Relaxed structures: P-3m1 Pr2O3(0001) on Cmcm Ta3N5(001)

6 cells of Pr2O3(0001) on 4 of Ta3N5(001), with [11-20] along [100]; the film is strained by +1.5% and −0.2% in the plane and −0.8% along its normal. The learned potential PET-MAD placed the film on the substrate, for up to three pairs of terminations. DFT then relaxed up to 6 Å on each side of the interface, with the rest of the substrate held and the rest of the film rigid, and the same atoms of each slab alone.

The interface (100 N, 54 O, 36 Pr and 60 Ta atoms), relaxed in r2SCAN+rVV10:
250
Lattice="3.874 0 0 0 20.4808 0 0 0 56" pbc="T T F"
N 1.934 2.02 6.802
N 3.871 7.14 6.802
N 1.934 12.26 6.802
N 3.871 17.38 6.802
Ta 3.871 1.461 7.067
Ta 1.934 6.581 7.067
Ta 3.871 11.702 7.067
Ta 1.934 16.822 7.067
N 1.935 4.817 7.524
N 3.872 9.937 7.524
N 1.935 15.057 7.524
N 3.872 20.177 7.524
Ta 1.936 3.241 8.627
Ta 3.873 8.361 8.627
Ta 1.936 13.481 8.627
Ta 3.873 18.601 8.627
N 3.873 2.507 8.737
N 1.936 7.627 8.737
N 3.873 12.748 8.737
N 1.936 17.868 8.737
N 1.939 4.658 10.135
N 0.002 9.778 10.135
N 1.939 14.898 10.135
N 0.002 20.018 10.135
N 1.937 1.987 10.539
N 3.873 7.107 10.539
N 1.937 12.227 10.539
N 3.873 17.347 10.539
Ta 0.002 1.381 10.736
Ta 1.94 6.501 10.736
Ta 0.002 11.621 10.736
Ta 1.94 16.741 10.736
Ta 1.937 3.752 11.949
Ta 0 8.872 11.949
Ta 1.937 13.992 11.949
Ta 0 19.112 11.949
N 0 3.158 12.089
N 1.937 8.278 12.089
N 0 13.398 12.089
N 1.937 18.518 12.089
N 0 0.482 12.556
N 1.937 5.602 12.556
N 0 10.722 12.556
N 1.937 15.842 12.556
Ta 0 2.016 13.9
N 1.937 2.694 13.9
Ta 1.937 7.136 13.9
N 0 7.814 13.9
Ta 0 12.257 13.9
N 1.937 12.934 13.9
Ta 1.937 17.377 13.9
N 0 18.054 13.9
N 0 0.482 15.244
N 1.937 5.602 15.244
N 0 10.722 15.244
N 1.937 15.842 15.244
N 0 3.158 15.712
N 1.937 8.278 15.712
N 0 13.398 15.712
N 1.937 18.518 15.712
Ta 1.937 3.752 15.852
Ta 0 8.872 15.852
Ta 1.937 13.992 15.852
Ta 0 19.112 15.852
Ta 0 1.369 17.085
Ta 1.937 6.489 17.085
Ta 0 11.609 17.085
Ta 1.937 16.729 17.085
N 1.937 1.963 17.225
N 0 7.083 17.225
N 1.937 12.203 17.225
N 0 17.323 17.225
N 1.937 4.639 17.692
N 0 9.759 17.692
N 1.937 14.879 17.692
N 0 19.999 17.692
N 0 2.426 19.036
Ta 1.937 3.104 19.036
N 1.937 7.547 19.036
Ta 0 8.224 19.036
N 0 12.667 19.036
Ta 1.937 13.344 19.036
N 1.937 17.787 19.036
Ta 0 18.464 19.036
N 1.937 4.639 20.38
N 0 9.759 20.38
N 1.937 14.879 20.38
N 0 19.999 20.38
N 1.937 1.963 20.848
N 0 7.083 20.848
N 1.937 12.203 20.848
N 0 17.323 20.848
Ta 0 1.369 20.988
Ta 1.937 6.489 20.988
Ta 0 11.609 20.988
Ta 1.937 16.729 20.988
Ta 1.937 3.752 22.221
Ta 0 8.872 22.221
Ta 1.937 13.992 22.221
Ta 0 19.112 22.221
N 0 3.158 22.361
N 1.937 8.278 22.361
N 0 13.398 22.361
N 1.937 18.518 22.361
N 0 0.482 22.828
N 1.937 5.602 22.828
N 0 10.722 22.828
N 1.937 15.842 22.828
Ta 0 2.016 24.172
N 1.937 2.694 24.172
Ta 1.937 7.136 24.172
N 0 7.814 24.172
Ta 0 12.257 24.172
N 1.937 12.934 24.172
Ta 1.937 17.377 24.172
N 0 18.054 24.172
N 0 0.482 25.516
N 1.937 5.602 25.516
N 0 10.722 25.516
N 1.937 15.842 25.516
N 0 3.158 25.984
N 1.937 8.278 25.984
N 0 13.398 25.984
N 1.937 18.518 25.984
Ta 1.937 3.752 26.124
Ta 0 8.872 26.124
Ta 1.937 13.992 26.124
Ta 0 19.112 26.124
Ta 3.873 1.406 27.336
Ta 1.965 6.51 27.31
N 0.029 7.083 27.35
Ta 0 11.646 27.336
Ta 1.908 16.751 27.31
N 3.844 17.323 27.349
N 1.938 1.993 27.411
N 1.935 12.233 27.411
N 1.966 4.696 28.122
N 0.017 9.819 28.1
N 1.907 14.936 28.123
N 3.856 20.059 28.099
N 1.998 7.604 29.106
N 1.876 17.844 29.106
N 0.009 2.424 29.199
N 3.865 12.663 29.199
Ta 0.064 8.125 29.31
Ta 3.809 18.366 29.31
Ta 1.946 3.045 29.389
Ta 1.927 13.285 29.389
N 0.09 6.314 30.371
N 3.783 16.554 30.369
Ta 2.029 5.986 30.513
Ta 1.844 16.225 30.511
Ta 3.852 0.759 30.6
N 1.942 1.289 30.619
Ta 0.021 10.999 30.601
N 1.931 11.529 30.621
N 1.98 4.12 31.028
N 0.051 9.111 30.989
N 1.894 14.36 31.028
N 3.821 19.351 30.988
O 2.095 6.869 32.219
O 1.778 17.108 32.216
O 0.053 1.09 32.46
O 3.82 11.329 32.461
Pr 2.065 2.544 32.999
Pr 2.198 9.234 32.976
Pr 1.808 12.785 32.999
Pr 1.678 19.472 32.974
Pr 0.188 5.901 33.319
Pr 3.684 16.14 33.317
O 0.191 3.608 33.95
O 3.681 13.847 33.951
O 0.178 8.266 34.254
O 3.695 18.504 34.25
O 1.714 0.765 34.533
O 2.16 11.008 34.536
O 2.208 5.624 34.773
O 1.663 15.866 34.77
Pr 3.173 0.562 36.273
Pr 1.014 4.064 36.258
Pr 2.755 7.386 36.335
Pr 0.691 10.803 36.271
Pr 2.849 14.303 36.258
Pr 1.109 17.625 36.334
O 2.917 2.837 36.837
O 0.946 13.077 36.838
O 0.791 6.273 37.004
O 2.645 9.618 36.963
O 3.073 16.512 37.004
O 1.219 19.858 36.962
O 2.899 0.59 38.742
O 0.962 4.003 38.742
O 2.899 7.417 38.742
O 0.962 10.83 38.742
O 2.899 14.244 38.742
O 0.962 17.657 38.742
Pr 2.901 2.846 39.378
Pr 0.964 6.26 39.378
Pr 2.901 9.673 39.378
Pr 0.964 13.086 39.378
Pr 2.901 16.5 39.378
Pr 0.964 19.913 39.378
O 0.962 1.72 40.851
O 2.899 5.133 40.851
O 0.962 8.547 40.851
O 2.899 11.96 40.851
O 0.962 15.374 40.851
O 2.899 18.787 40.851
Pr 2.901 0.598 42.323
Pr 0.964 4.011 42.323
Pr 2.901 7.425 42.323
Pr 0.964 10.838 42.323
Pr 2.901 14.252 42.323
Pr 0.964 17.665 42.323
O 2.902 2.854 42.962
O 0.965 6.267 42.962
O 2.902 9.681 42.962
O 0.965 13.094 42.962
O 2.902 16.508 42.962
O 0.965 19.921 42.962
O 2.901 0.603 44.754
O 0.964 4.016 44.754
O 2.901 7.429 44.754
O 0.964 10.843 44.754
O 2.901 14.256 44.754
O 0.964 17.67 44.754
Pr 2.899 2.858 45.426
Pr 0.962 6.271 45.426
Pr 2.899 9.684 45.426
Pr 0.962 13.098 45.426
Pr 2.899 16.511 45.426
Pr 0.962 19.925 45.426
O 0.967 1.752 46.93
O 2.904 5.166 46.93
O 0.967 8.579 46.93
O 2.904 11.993 46.93
O 0.967 15.406 46.93
O 2.904 18.82 46.93
Pr 2.901 0.65 48.472
Pr 0.964 4.064 48.472
Pr 2.901 7.477 48.472
Pr 0.964 10.89 48.472
Pr 2.901 14.304 48.472
Pr 0.964 17.717 48.472
O 2.904 2.91 49.112
O 0.967 6.323 49.112
O 2.904 9.737 49.112
O 0.967 13.15 49.112
O 2.904 16.564 49.112
O 0.967 19.977 49.112

The strained slab of P-3m1 Pr2O3(0001) alone (54 O and 36 Pr atoms), relaxed in r2SCAN+rVV10:
90
Lattice="3.874 0 0 0 20.4808 0 0 0 30.24" pbc="T T F"
O 2.891 0.523 6.993
O 0.955 3.935 7.004
O 2.892 7.35 6.992
O 0.955 10.762 6.999
O 2.893 14.177 6.997
O 0.956 17.59 6.998
Pr 2.892 2.773 7.621
Pr 0.954 6.193 7.619
Pr 2.892 9.601 7.619
Pr 0.956 13.016 7.62
Pr 2.893 16.43 7.62
Pr 0.953 19.845 7.619
O 0.954 1.684 9.127
O 2.893 5.112 9.133
O 0.955 8.512 9.126
O 2.893 11.933 9.129
O 0.956 15.345 9.13
O 2.895 18.76 9.129
Pr 2.893 0.575 10.603
Pr 0.955 3.992 10.602
Pr 2.892 7.401 10.602
Pr 0.955 10.818 10.602
Pr 2.892 14.23 10.602
Pr 0.955 17.644 10.602
O 2.892 2.834 11.242
O 0.955 6.247 11.247
O 2.892 9.661 11.243
O 0.955 13.074 11.245
O 2.893 16.488 11.244
O 0.956 19.901 11.246
O 2.891 0.585 13.012
O 0.954 3.999 13.012
O 2.891 7.412 13.012
O 0.954 10.826 13.012
O 2.891 14.239 13.012
O 0.954 17.653 13.012
Pr 2.893 2.842 13.648
Pr 0.956 6.255 13.648
Pr 2.893 9.669 13.648
Pr 0.956 13.082 13.648
Pr 2.893 16.496 13.648
Pr 0.956 19.909 13.648
O 0.954 1.715 15.121
O 2.891 5.129 15.121
O 0.954 8.542 15.121
O 2.891 11.956 15.121
O 0.954 15.369 15.121
O 2.891 18.783 15.121
Pr 2.893 0.594 16.593
Pr 0.956 4.007 16.593
Pr 2.893 7.421 16.593
Pr 0.956 10.834 16.593
Pr 2.893 14.247 16.593
Pr 0.956 17.661 16.593
O 2.894 2.85 17.232
O 0.957 6.263 17.232
O 2.894 9.677 17.232
O 0.957 13.09 17.232
O 2.894 16.503 17.232
O 0.957 19.917 17.232
O 2.894 0.598 19.024
O 0.957 4.011 19.024
O 2.894 7.425 19.024
O 0.957 10.838 19.024
O 2.894 14.252 19.024
O 0.957 17.665 19.024
Pr 2.892 2.853 19.697
Pr 0.955 6.267 19.697
Pr 2.892 9.68 19.697
Pr 0.955 13.094 19.697
Pr 2.892 16.507 19.697
Pr 0.955 19.921 19.697
O 0.959 1.748 21.201
O 2.896 5.161 21.201
O 0.959 8.575 21.201
O 2.896 11.988 21.201
O 0.959 15.402 21.201
O 2.896 18.815 21.201
Pr 2.894 0.646 22.743
Pr 0.957 4.059 22.743
Pr 2.894 7.473 22.743
Pr 0.957 10.886 22.743
Pr 2.894 14.3 22.743
Pr 0.957 17.713 22.743
O 2.896 2.905 23.382
O 0.959 6.319 23.382
O 2.896 9.732 23.382
O 0.959 13.146 23.382
O 2.896 16.559 23.382
O 0.959 19.973 23.382
